Relaxed surfaces of MoGa2O6 (P42/mnm)

Miller indices refer to the conventional cell with roughly a = 4.6 Å, c = 8.9 Å. A slab's termination, or an adsorbate's site, needn't be the most stable one. Unless it was free, the lattice is the bulk crystal's, which may come from another functional.

A (110) slab (16 Ga, 8 Mo and 48 O atoms), relaxed in r2SCAN+rVV10:
72
Lattice="6.4577 0 0 0 8.8426 0 0 0 28.123" pbc="T T F"
O 0 0 7.087
O 3.229 2.94 7.949
O 3.229 5.902 7.949
Mo 0 0 8.763
Mo 3.229 4.421 8.899
O 1.276 1.458 9.042
O 5.181 1.458 9.042
O 1.241 4.421 8.981
O 5.217 4.421 8.981
O 1.276 7.385 9.042
O 5.181 7.385 9.042
Ga 0 2.971 9.341
Ga 0 5.871 9.341
Ga 3.229 1.571 9.438
Ga 3.229 7.271 9.438
O 3.229 0 10.39
O 3.229 3.086 10.489
O 3.229 5.756 10.489
O 0 0 11.029
O 0 3.046 11.192
O 0 5.797 11.192
Ga 0 1.422 12.201
Ga 0 7.421 12.201
O 1.973 1.41 12.415
O 4.485 1.41 12.415
Ga 3.229 2.98 12.362
Ga 3.229 5.863 12.362
O 1.973 7.433 12.415
O 4.485 7.433 12.415
Mo 3.229 0 12.6
O 1.926 4.421 12.563
O 4.532 4.421 12.563
Mo 0 4.421 12.655
O 0 0 13.707
O 0 2.917 13.686
O 0 5.926 13.686
O 3.229 0 14.416
O 3.229 2.917 14.437
O 3.229 5.926 14.437
Mo 0 0 15.523
Mo 3.229 4.421 15.468
O 1.303 4.421 15.56
O 5.155 4.421 15.56
O 1.256 1.41 15.708
O 5.202 1.41 15.708
O 1.256 7.433 15.708
O 5.202 7.433 15.708
Ga 0 2.98 15.761
Ga 0 5.863 15.761
Ga 3.229 1.422 15.922
Ga 3.229 7.421 15.922
O 3.229 3.046 16.931
O 3.229 5.797 16.931
O 3.229 0 17.094
O 0 3.086 17.634
O 0 5.756 17.634
O 0 0 17.733
Ga 0 1.571 18.685
Ga 0 7.271 18.685
Ga 3.229 2.971 18.782
Ga 3.229 5.871 18.782
O 1.953 1.458 19.081
O 4.505 1.458 19.081
O 1.988 4.421 19.142
O 4.47 4.421 19.142
O 1.953 7.385 19.081
O 4.505 7.385 19.081
Mo 0 4.421 19.224
Mo 3.229 0 19.36
O 0 2.94 20.174
O 0 5.902 20.174
O 3.229 0 21.036

A (110) slab (24 Ga, 12 Mo and 72 O atoms), relaxed in r2SCAN+rVV10 with the first 36 atoms held:
108
Lattice="6.4577 0 0 0 8.8426 0 0 0 34.5807" pbc="T T F"
O 3.229 0 14.375
O 3.229 2.998 14.409
O 3.229 5.844 14.409
Mo 0 0 15.676
O 1.267 1.423 15.676
Ga 3.229 1.448 15.676
O 5.19 1.423 15.676
Ga 0 2.973 15.676
O 1.301 4.421 15.676
Mo 3.229 4.421 15.676
O 5.157 4.421 15.676
Ga 0 5.87 15.676
O 1.267 7.42 15.676
Ga 3.229 7.394 15.676
O 5.19 7.42 15.676
O 3.229 2.998 16.943
O 3.229 5.844 16.943
O 3.229 0 16.977
O 0 0 17.604
O 0 2.998 17.637
O 0 5.844 17.637
Mo 3.229 0 18.905
Ga 0 1.448 18.905
O 1.961 1.423 18.905
O 4.496 1.423 18.905
Ga 3.229 2.973 18.905
Mo 0 4.421 18.905
O 1.928 4.421 18.905
O 4.53 4.421 18.905
Ga 3.229 5.87 18.905
Ga 0 7.394 18.905
O 1.961 7.42 18.905
O 4.496 7.42 18.905
O 0 0 20.205
O 0 2.998 20.172
O 0 5.844 20.172
O 0 0 7.143
O 3.229 2.946 7.977
O 3.229 5.897 7.977
Mo 0 0 8.822
Mo 3.229 4.421 8.94
O 1.239 4.421 9.017
O 5.218 4.421 9.017
O 1.283 1.459 9.073
O 5.174 1.459 9.073
O 1.283 7.384 9.073
O 5.174 7.384 9.073
Ga 0 2.965 9.368
Ga 0 5.878 9.368
Ga 3.229 1.591 9.452
Ga 3.229 7.252 9.452
O 3.229 0 10.401
O 3.229 3.087 10.524
O 3.229 5.756 10.524
O 0 0 11.061
O 0 3.016 11.216
O 0 5.827 11.216
Ga 0 1.387 12.303
Ga 0 7.456 12.303
O 1.975 1.41 12.418
O 4.483 1.41 12.418
Ga 3.229 2.993 12.42
Ga 3.229 5.85 12.42
O 1.975 7.432 12.418
O 4.483 7.432 12.418
Mo 3.229 0 12.496
O 1.909 4.421 12.532
O 4.548 4.421 12.532
Mo 0 4.421 12.598
O 0 2.947 13.713
O 0 5.895 13.713
O 0 0 13.752
O 3.229 0 20.829
O 3.229 2.947 20.867
O 3.229 5.895 20.867
O 1.32 4.421 22.048
Mo 3.229 4.421 21.983
O 5.138 4.421 22.048
Mo 0 0 22.085
O 1.254 1.41 22.163
O 5.204 1.41 22.163
Ga 0 2.993 22.161
Ga 0 5.85 22.161
O 1.254 7.432 22.163
O 5.204 7.432 22.163
Ga 3.229 1.387 22.278
Ga 3.229 7.456 22.278
O 3.229 3.016 23.365
O 3.229 5.827 23.365
O 3.229 0 23.52
O 0 3.087 24.057
O 0 5.756 24.057
O 0 0 24.18
Ga 0 1.591 25.129
Ga 0 7.252 25.129
Ga 3.229 2.965 25.213
Ga 3.229 5.878 25.213
O 1.945 1.459 25.507
O 4.512 1.459 25.507
O 1.945 7.384 25.507
O 4.512 7.384 25.507
Mo 0 4.421 25.641
O 1.99 4.421 25.564
O 4.468 4.421 25.564
Mo 3.229 0 25.759
O 0 2.946 26.603
O 0 5.897 26.603
O 3.229 0 27.437
